Relaxed point defects in AlCCo3 (Pm-3m)

Each is one defect in a periodic cell, named by the atoms that it adds and removes. Nearby atoms may have rearranged, and its site needn't be the most stable one. Unless it was free, the lattice is the bulk crystal's, which may come from another functional.

Cu in place of one Co atom (Al16C16Co47Cu, net moment 44 μB), relaxed in r2SCAN:
80
Lattice="-7.4369 -7.4369 0 0 7.4369 7.4369 -7.4369 0 -7.4369" pbc="T T T"
Cu -14.872 -5.577 -5.577
C -12.97 -5.576 -5.577
Co -12.998 -3.718 -5.577
Co -11.152 -1.86 -5.577
C -9.29 -1.856 -5.577
Co -7.434 -1.852 -5.577
Co -12.998 -5.576 -3.719
Al -14.871 -3.685 -3.686
Al -11.15 -3.716 -3.717
Al -7.434 -3.714 -3.715
Co -13.01 -1.859 -3.718
Co -9.294 -1.855 -3.718
Co -5.573 -1.856 -3.718
Al -7.434 -0.03 -3.685
Co -9.294 -7.435 -1.857
Co -11.152 -5.576 -1.859
C -9.29 -5.576 -1.856
Co -7.434 -5.576 -1.854
Co -13.01 -3.717 -1.86
Co -9.294 -3.717 -1.856
Co -5.573 -3.717 -1.856
Co -14.871 -1.858 -1.858
C -13.009 -1.858 -1.858
Co -11.152 -1.857 -1.858
C -9.295 -1.857 -1.858
Co -7.434 -1.858 -1.858
C -5.572 -1.858 -1.858
Co -3.715 -1.857 -1.858
Co -13.01 0.002 -1.857
Co -9.294 0.002 -1.86
Co -5.574 0.002 -1.859
C -9.29 1.861 -1.86
Co -7.434 1.861 -1.859
C -5.578 1.861 -1.86
Al -11.155 -3.716 0.001
Al -7.434 -3.685 -0.031
Co -13.01 -1.856 0.002
Co -9.294 -1.859 0.002
Co -5.574 -1.859 0.002
Co -1.857 -1.856 0.002
Al -14.871 -0.031 -0.031
Al -11.15 0.001 0.001
Al -7.434 -0.001 -0.001
Al -3.718 0.001 0.001
Co -12.995 1.861 0.002
Co -9.286 1.861 0
Co -5.582 1.861 -0.001
Co -1.873 1.86 0.002
Al -11.15 3.721 0.001
Al -7.434 3.723 -0.001
Co -11.152 -1.86 1.86
C -9.29 -1.86 1.86
Co -7.434 -1.858 1.86
C -5.578 -1.859 1.86
Co -12.993 0.003 1.86
Co -9.287 0 1.861
Co -5.581 0 1.86
Co -1.874 0.003 1.86
Co -11.133 1.864 1.862
C -9.283 1.861 1.861
Co -7.434 1.86 1.86
C -5.585 1.861 1.86
Co -3.735 1.863 1.862
C -1.898 1.861 1.86
Co -9.283 3.722 1.861
Co -5.584 3.722 1.861
Co -1.87 3.719 1.86
C -5.578 5.581 1.86
Al -11.15 0.001 3.72
Al -7.434 -0.001 3.722
Al -3.718 0.001 3.72
Co -9.284 1.861 3.721
Co -5.584 1.861 3.721
Co -1.871 1.86 3.718
Al -3.717 3.721 3.72
Co -1.857 5.577 3.719
C -5.578 1.861 5.58
Co -3.715 1.861 5.577
Co -1.857 3.72 5.577
C -1.858 5.579 5.579

Cu in place of one Al atom (Al15C16Co48Cu, net moment 45.3 μB), relaxed in r2SCAN:
80
Lattice="-7.4369 -7.4369 0 0 7.4369 7.4369 -7.4369 0 -7.4369" pbc="T T T"
Cu -14.872 -7.436 -7.436
Co -12.973 -5.538 -7.436
Al -11.153 -3.717 -7.436
Co -9.331 -1.896 -7.436
C -13.022 -5.586 -5.587
Co -11.153 -5.571 -5.572
Co -13.007 -3.718 -5.572
Co -9.298 -3.716 -5.572
Co -11.151 -1.862 -5.572
C -9.283 -1.847 -5.587
Co -12.973 -7.435 -5.538
Co -14.871 -5.538 -5.538
Co -7.434 -1.896 -5.538
Co -9.331 0.002 -5.539
Al -11.152 -7.435 -3.718
Co -13.007 -5.571 -3.718
Co -9.298 -5.572 -3.717
Al -14.871 -3.717 -3.717
Al -11.152 -3.717 -3.717
Al -7.434 -3.717 -3.717
Co -13.007 -1.862 -3.717
Co -9.298 -1.862 -3.718
Al -11.152 0.002 -3.717
Al -7.434 0.002 -3.726
Co -9.331 -7.435 -1.896
Co -11.151 -5.571 -1.863
Co -7.434 -5.538 -1.896
Co -13.007 -3.716 -1.863
Co -9.298 -3.717 -1.863
Co -14.871 -1.896 -1.896
Co -11.153 -1.862 -1.863
C -9.296 -1.86 -1.861
Co -7.434 -1.856 -1.856
C -5.572 -1.86 -1.861
Co -12.973 0.002 -1.896
Co -9.291 0.002 -1.856
Co -5.576 0.002 -1.857
C -9.296 1.864 -1.861
Co -7.434 1.859 -1.857
C -5.572 1.864 -1.861
C -9.283 -5.586 -1.848
C -13.022 -1.847 -1.848
Co -9.331 -5.538 0.001
Al -11.152 -3.717 0.001
Al -7.434 -3.725 0.001
Co -12.973 -1.896 0.001
Co -9.291 -1.856 0.001
Co -5.576 -1.856 0.001
Al -11.16 0.002 0.001
Al -7.434 0.002 0.001
Al -3.707 0.002 0.001
Co -9.291 1.859 0.001
Co -5.576 1.86 0.001
Al -7.434 3.728 0.001
C -9.296 -1.86 1.863
Co -7.434 -1.856 1.859
C -5.572 -1.86 1.863
Co -9.291 0.002 1.859
Co -5.576 0.002 1.859
C -9.296 1.864 1.863
Co -7.434 1.859 1.859
C -5.572 1.864 1.863
Co -3.714 1.866 1.865
C -1.846 1.851 1.85
Co -5.57 3.721 1.865
Co -1.861 3.719 1.865
C -5.585 5.59 1.85
Co -3.716 5.575 1.865
Al -7.434 0.002 3.728
Co -5.57 1.866 3.72
Co -1.861 1.865 3.719
Al -3.715 3.72 3.72
Co -5.57 5.575 3.719
Co -1.861 5.575 3.72
C -5.585 1.851 5.589
Co -3.716 1.866 5.574
Co -5.57 3.719 5.574
Co -1.861 3.721 5.574
Co -3.715 5.575 5.574
C -1.846 5.59 5.589

Cu in place of one C atom (Al16C15Co48Cu, net moment 46.5 μB), relaxed in r2SCAN:
80
Lattice="-7.4369 -7.4369 0 0 7.4369 7.4369 -7.4369 0 -7.4369" pbc="T T T"
Co -9.34 -3.739 -5.571
C -9.321 -1.88 -5.599
Co -11.186 -1.932 -5.543
Co -7.381 1.729 -5.519
Cu -12.056 -4.654 -4.653
Co -9.371 -5.543 -3.751
Al -7.444 -3.707 -3.727
Co -13.009 -1.898 -3.738
Co -9.225 -1.811 -3.735
Co -5.604 -1.715 -3.731
Al -7.605 -0.09 -3.741
Al -11.163 -0.008 -3.708
Al -7.442 3.659 -3.693
Co -5.805 1.291 -3.624
Al -10.852 -3.411 -3.41
Co -11.174 -5.57 -1.9
C -9.315 -5.598 -1.885
Co -12.98 -3.75 -1.934
C -13.035 -1.884 -1.879
C -9.297 -1.862 -1.862
Co -7.439 -1.853 -1.861
C -5.584 -1.878 -1.875
Co -9.296 -0.004 -1.854
C -5.59 1.831 -1.864
C -9.311 1.852 -1.88
Co -7.449 1.852 -1.867
Co -7.447 5.549 -1.875
Co -9.244 -3.735 -1.79
Co -11.171 -1.791 -1.811
Co -5.563 -0.04 -1.677
Co -11.166 1.831 -1.711
Al -7.523 -3.741 -0.167
Al -11.176 -0.179 -0.094
Al -11.144 -3.727 -0.008
Al -3.778 -3.69 -0.006
Co -9.288 -1.863 -0.004
Co -5.587 -1.866 -0.013
Co -1.888 -1.875 -0.011
Al -7.422 0.011 0.012
Al -3.715 -0.002 0.011
Co -1.869 1.817 -0.016
Co -9.103 1.874 -0.044
Co -5.571 1.92 0.018
Al -7.423 3.723 -0.002
Co -5.601 5.504 -0.016
Co -5.709 -5.518 0.055
Co -11.052 1.628 1.262
Co -6.149 -3.625 1.642
Co -12.951 0.06 1.728
Co -9.153 -3.731 1.833
C -5.606 -1.865 1.846
Co -1.933 -0.017 1.835
C -9.299 1.845 1.828
Co -3.686 1.918 1.84
Co -7.451 5.567 1.817
C -5.581 5.659 1.842
C -9.315 -1.876 1.852
Co -7.477 -1.677 1.872
Co -9.299 -0.014 1.85
Co -5.516 0.019 1.865
C -1.78 1.842 1.854
Co -7.417 1.868 1.922
C -5.553 1.884 1.884
Co -5.595 3.751 1.918
Co -3.721 5.495 1.853
Al -11.13 -0.003 3.658
Al -7.439 0.012 3.721
Co -5.516 1.841 3.75
Co -1.943 1.852 3.714
Al -3.714 3.722 3.721
Co -1.865 5.568 3.71
Co -9.311 -0.01 5.548
Co -7.452 1.836 5.503
Co -5.583 3.715 5.494
Co -5.62 -0.015 5.565
Co -1.869 3.71 5.57
Co -3.726 5.573 5.567
C -1.867 5.57 5.569
C -5.594 1.855 5.656
Al -0.006 7.431 7.43
